Relaxed structures: Pm-3m Ti3AlN(111) on Cmcm SrSn(010)

3 cells of Ti3AlN(111) on 4 of SrSn(010), with [11-2] along [100]; the film is strained by +3.2% and +0.8% in the plane and −1.7% along its normal. The learned potential PET-MAD placed the film on the substrate, for up to three pairs of terminations. DFT then relaxed up to 6 Å on each side of the interface, with the rest of the substrate held and the rest of the film rigid, and the same atoms of each slab alone.

The interface (15 Al, 15 N, 16 Sn, 16 Sr and 45 Ti atoms), relaxed in r2SCAN+rVV10:
107
Lattice="0 10.1416 0 -8.9991 -5.0708 0 0 0 35.84" pbc="T T F"
Sr -7.873 -2.531 7.061
Sr -7.873 2.539 7.061
Sr -3.373 2.539 7.061
Sr -3.373 7.61 7.061
Sn -5.625 0.001 7.572
Sn -1.125 0.001 7.572
Sn -5.625 5.072 7.572
Sn -1.125 5.072 7.572
Sn -7.873 0.001 9.528
Sn -3.374 0.001 9.528
Sn -7.873 5.072 9.528
Sn -3.374 5.072 9.528
Sr -5.625 -2.534 10.236
Sr -5.625 2.537 10.236
Sr -1.126 2.537 10.236
Sr -1.126 7.607 10.236
Sr -7.866 0.105 12.94
Sr -3.333 0.08 12.938
Sr -7.905 5.146 12.94
Sr -3.378 5.176 12.935
Sn -1.115 2.65 13.583
Sn -1.123 7.674 13.646
Sn -5.613 -2.427 13.71
Sn -5.626 2.641 13.705
Sn -3.341 2.678 15.719
Sn -7.876 -2.379 15.762
Sr -5.509 0.088 15.93
Sn -7.82 2.545 15.874
Sr -5.713 5.146 15.932
Sr -1.12 5.178 15.926
Sn -3.408 7.637 15.864
Sr -1.107 0.108 15.982
Ti -8.565 -1.946 18.603
Ti -7.362 0.68 18.64
Ti -2.725 3.134 18.572
Ti -8.64 3.291 18.625
Ti -2.673 8.391 18.618
Al -4.151 0.689 18.693
Al -7.156 5.749 18.682
Ti -3.938 5.751 18.662
Ti -5.624 -1.739 18.778
Ti -5.663 3.319 18.776
Al -1.151 5.849 18.827
Ti -1.133 0.688 18.931
N -7.184 2.37 19.775
N -1.159 2.526 19.775
N -4.116 7.449 19.779
Al -7.16 -0.972 20.921
Al -4.141 4.102 20.924
Ti -8.685 -3.475 21.035
Ti -4.113 -1.006 21.02
Ti -5.678 1.525 20.966
Ti -8.641 1.559 21.037
Ti -2.626 1.595 21.022
Ti -7.184 4.06 21.018
Ti -1.157 4.143 20.983
Ti -5.623 6.6 20.971
Ti -2.651 6.643 21.034
Al -1.15 9.138 20.973
N -4.157 0.715 22.129
N -7.144 5.783 22.125
N -1.152 5.791 22.177
Ti -7.121 -2.673 23.301
Ti -8.648 -0.158 23.303
Ti -5.642 -0.148 23.31
Ti -2.652 -0.1 23.328
Al -7.148 2.394 23.322
Ti -4.186 2.403 23.299
Al -1.155 2.416 23.324
Ti -5.665 4.925 23.316
Ti -2.662 4.922 23.302
Ti -8.647 4.967 23.329
Al -4.154 7.466 23.323
Ti -1.152 7.48 23.316
N -7.151 -0.988 24.477
N -4.152 4.082 24.477
N -1.152 9.153 24.477
Ti -8.649 -1.831 25.648
Ti -5.654 -1.832 25.644
Ti -7.149 0.698 25.639
Al -4.15 0.699 25.628
Ti -1.149 0.698 25.639
Ti -8.654 3.239 25.644
Ti -5.65 3.239 25.648
Ti -2.654 3.239 25.644
Al -7.15 5.77 25.628
Ti -4.149 5.768 25.639
Al -1.151 5.77 25.628
Ti -2.65 8.31 25.648
N -7.149 2.387 26.822
N -1.15 2.387 26.822
N -4.15 7.457 26.822
Ti -8.667 -3.54 28.018
Al -7.15 -0.999 27.96
Ti -4.153 -1.029 28.048
Ti -8.638 1.53 28.015
Ti -5.667 1.531 28.018
Ti -2.638 1.53 28.015
Ti -7.153 4.042 28.048
Ti -1.153 4.042 28.048
Al -4.15 4.072 27.96
Ti -5.638 6.601 28.015
Ti -2.667 6.602 28.018
Al -1.15 9.142 27.96
N -4.151 0.711 28.837
N -7.151 5.782 28.837
N -1.151 5.782 28.837

The strained slab of Pm-3m Ti3AlN(111) alone (15 Al, 15 N and 45 Ti atoms), relaxed in r2SCAN+rVV10:
75
Lattice="0 10.1416 0 -8.9991 -5.0708 0 0 0 24" pbc="T T F"
Al -4.151 0.793 6.818
Al -7.152 5.862 6.818
Al -1.151 5.862 6.818
Ti -7.146 0.809 7.023
Ti -1.153 0.809 7.024
Ti -4.155 5.88 7.021
Ti -8.668 -1.738 7.06
Ti -5.636 -1.744 7.064
Ti -8.636 3.329 7.064
Ti -5.667 3.33 7.06
Ti -2.634 3.334 7.065
Ti -2.668 8.4 7.058
N -7.153 2.469 8.132
N -1.152 2.469 8.132
N -4.152 7.54 8.133
Al -7.151 -0.906 9.234
Al -4.152 4.165 9.234
Al -1.153 9.235 9.234
Ti -8.652 -3.447 9.302
Ti -4.152 -0.909 9.305
Ti -8.647 1.623 9.307
Ti -5.653 1.624 9.303
Ti -2.648 1.628 9.309
Ti -7.154 4.161 9.306
Ti -1.151 4.161 9.307
Ti -5.647 6.696 9.308
Ti -2.653 6.692 9.3
N -4.148 0.781 10.456
N -7.148 5.852 10.456
N -1.148 5.852 10.457
Ti -7.149 -2.604 11.62
Ti -8.647 -0.071 11.625
Ti -5.648 -0.071 11.621
Ti -2.648 -0.071 11.625
Al -7.146 2.462 11.627
Ti -4.15 2.466 11.62
Al -1.147 2.462 11.627
Ti -8.649 5.001 11.621
Ti -5.648 4.999 11.625
Ti -2.649 5 11.62
Al -4.146 7.533 11.627
Ti -1.15 7.538 11.619
N -7.145 -0.928 12.785
N -4.145 4.143 12.785
N -1.145 9.214 12.785
Ti -7.142 0.758 13.947
Al -4.144 0.76 13.937
Ti -1.143 0.758 13.947
Al -7.144 5.831 13.937
Ti -4.143 5.829 13.947
Al -1.144 5.831 13.937
Ti -8.643 -1.771 13.957
Ti -5.648 -1.771 13.952
Ti -8.647 3.3 13.952
Ti -5.643 3.3 13.957
Ti -2.648 3.3 13.952
Ti -2.644 8.371 13.957
N -7.143 2.447 15.13
N -1.143 2.448 15.13
N -4.143 7.518 15.13
Ti -8.661 -3.479 16.327
Al -7.143 -0.939 16.269
Ti -8.631 1.591 16.323
Ti -5.661 1.592 16.327
Ti -2.632 1.591 16.323
Al -4.144 4.132 16.269
Ti -5.632 6.662 16.323
Ti -2.661 6.663 16.327
Al -1.144 9.203 16.269
Ti -4.146 -0.968 16.356
Ti -7.146 4.103 16.356
Ti -1.147 4.103 16.356
N -4.145 0.772 17.145
N -7.144 5.843 17.145
N -1.145 5.843 17.145

The interface (15 Al, 15 N, 16 Sn, 16 Sr and 45 Ti atoms), relaxed in r2SCAN+rVV10:
107
Lattice="0 10.1416 0 -8.9991 -5.0708 0 0 0 34.56" pbc="T T F"
Sr -7.873 -2.531 6.596
Sr -7.873 2.539 6.596
Sr -3.373 2.539 6.596
Sr -3.373 7.61 6.596
Sn -5.625 0.001 7.107
Sn -1.125 0.001 7.107
Sn -5.625 5.072 7.107
Sn -1.125 5.072 7.107
Sn -7.873 0.001 9.064
Sn -3.374 0.001 9.064
Sn -7.873 5.072 9.064
Sn -3.374 5.072 9.064
Sr -5.625 -2.534 9.772
Sr -5.625 2.537 9.772
Sr -1.126 2.537 9.772
Sr -1.126 7.607 9.772
Sr -3.376 0.014 12.523
Sr -7.865 0.052 12.494
Sr -7.861 5.01 12.469
Sr -3.344 5.091 12.53
Sn -5.497 -2.525 13.049
Sn -1.224 2.542 13.037
Sn -5.693 2.534 13.402
Sn -1.036 7.607 13.369
Sn -7.868 -2.561 14.733
Sn -3.312 2.555 15.163
Sn -3.394 7.627 15.169
Sr -1.054 0.095 15.603
Sr -5.666 5.182 15.616
Sr -5.747 -0.12 15.713
Sr -0.957 4.97 15.707
Sn -7.838 2.528 15.84
N -7.806 -0.863 17.643
N -4.816 4.232 17.741
N -1.808 -0.836 17.76
Ti -3.415 -1.748 18.24
Ti -3.21 3.319 18.234
Ti -7.815 0.901 18.397
Ti -6.317 3.328 18.52
Ti -0.29 8.408 18.515
Al -7.807 -4.212 18.592
Ti -6.322 -1.706 18.602
Al -4.802 0.842 18.649
Ti -0.304 3.366 18.587
Ti -1.813 0.853 18.672
Ti -4.801 5.918 18.662
Al -1.814 5.916 18.659
N -4.766 -2.485 19.683
N -7.805 2.507 19.688
N -1.854 2.591 19.684
Al -7.805 -0.853 20.899
Ti -4.752 -0.824 20.886
Al -1.786 -0.834 20.912
Ti -6.315 1.667 20.891
Ti -3.332 1.716 20.884
Ti -0.337 1.724 20.946
Ti -7.797 4.216 20.896
Al -4.822 4.235 20.912
Ti -1.861 4.253 20.885
Ti -0.297 6.75 20.891
Ti -3.283 6.791 20.889
Ti -6.268 -3.355 20.951
N -7.805 -4.228 22.059
N -4.806 0.849 22.069
N -1.8 5.921 22.07
Ti -7.797 -2.543 23.229
Al -4.799 -2.543 23.227
Ti -6.298 -0.009 23.229
Ti -3.301 -0.008 23.225
Ti -0.299 -0.009 23.229
Al -7.798 2.528 23.227
Ti -4.798 2.527 23.229
Al -1.799 2.528 23.227
Ti -6.301 5.063 23.225
Ti -3.298 5.062 23.229
Ti -0.302 5.063 23.225
Ti -1.798 7.598 23.229
N -7.799 -0.854 24.391
N -1.799 -0.854 24.391
N -4.799 4.217 24.391
Ti -6.298 -1.701 25.542
Ti -3.299 -1.7 25.546
Ti -7.795 0.837 25.543
Ti -1.795 0.837 25.543
Ti -6.299 3.371 25.546
Ti -3.299 3.37 25.542
Ti -0.299 3.371 25.546
Ti -4.795 5.908 25.543
Ti -0.299 8.441 25.542
Al -7.794 -4.238 25.561
Al -4.795 0.833 25.561
Al -1.795 5.904 25.561
N -4.798 -2.539 26.693
N -7.798 2.532 26.693
N -1.799 2.532 26.693
Ti -6.296 -3.399 27.799
Ti -4.795 -0.864 27.833
Ti -6.291 1.671 27.795
Ti -3.296 1.672 27.799
Ti -0.291 1.671 27.795
Ti -7.795 4.207 27.833
Ti -1.795 4.207 27.833
Ti -3.291 6.742 27.795
Ti -0.296 6.743 27.799
Al -7.792 -0.863 27.998
Al -1.792 -0.863 27.998
Al -4.792 4.208 27.998

The strained slab of Pm-3m Ti3AlN(111) alone (15 Al, 15 N and 45 Ti atoms), relaxed in r2SCAN+rVV10:
75
Lattice="0 10.1416 0 -8.9991 -5.0708 0 0 0 24" pbc="T T F"
N -7.795 -0.833 6.907
N -1.796 -0.833 6.907
N -4.795 4.238 6.907
Al -7.793 -4.196 7.736
Ti -6.265 -1.668 7.661
Ti -3.328 -1.668 7.656
Ti -7.796 0.917 7.652
Al -4.793 0.875 7.736
Ti -1.797 0.917 7.652
Ti -6.328 3.403 7.656
Ti -3.265 3.403 7.661
Ti -0.328 3.403 7.656
Al -1.793 5.945 7.736
Ti -4.797 5.988 7.652
Ti -0.266 8.474 7.661
N -4.793 -2.504 8.849
N -7.792 2.567 8.849
N -1.793 2.567 8.849
Al -7.791 -0.828 10.02
Al -1.791 -0.828 10.02
Ti -6.299 1.697 10.048
Ti -0.3 1.696 10.048
Al -4.791 4.242 10.02
Ti -3.3 6.768 10.047
Ti -6.282 -3.375 10.051
Ti -4.79 -0.825 10.052
Ti -3.282 1.696 10.051
Ti -7.79 4.245 10.053
Ti -1.791 4.245 10.053
Ti -0.282 6.767 10.051
N -7.792 -4.209 11.217
N -4.792 0.862 11.217
N -1.793 5.933 11.217
Ti -7.786 -2.535 12.375
Al -4.787 -2.534 12.374
Ti -6.287 0 12.376
Ti -3.29 0.001 12.371
Ti -0.287 0 12.376
Al -7.787 2.537 12.374
Ti -4.786 2.536 12.375
Al -1.787 2.537 12.374
Ti -6.29 5.072 12.371
Ti -3.287 5.071 12.376
Ti -0.29 5.072 12.371
Ti -1.786 7.607 12.375
N -7.787 -0.845 13.538
N -1.788 -0.845 13.538
N -4.787 4.225 13.538
Al -7.783 -4.229 14.708
Ti -6.287 -1.692 14.688
Ti -3.287 -1.691 14.692
Ti -7.783 0.846 14.69
Al -4.783 0.842 14.708
Ti -1.784 0.846 14.69
Ti -6.287 3.38 14.692
Ti -3.287 3.379 14.688
Ti -0.288 3.38 14.692
Ti -4.784 5.917 14.69
Al -1.783 5.912 14.708
Ti -0.288 8.45 14.688
N -4.787 -2.53 15.839
N -7.787 2.541 15.839
N -1.787 2.541 15.839
Ti -6.284 -3.39 16.945
Ti -6.279 1.68 16.941
Ti -3.284 1.681 16.945
Ti -0.28 1.68 16.941
Ti -3.279 6.751 16.941
Ti -0.285 6.752 16.945
Ti -4.783 -0.855 16.979
Ti -7.783 4.215 16.979
Ti -1.784 4.215 16.979
Al -7.78 -0.855 17.145
Al -1.781 -0.855 17.145
Al -4.781 4.216 17.145
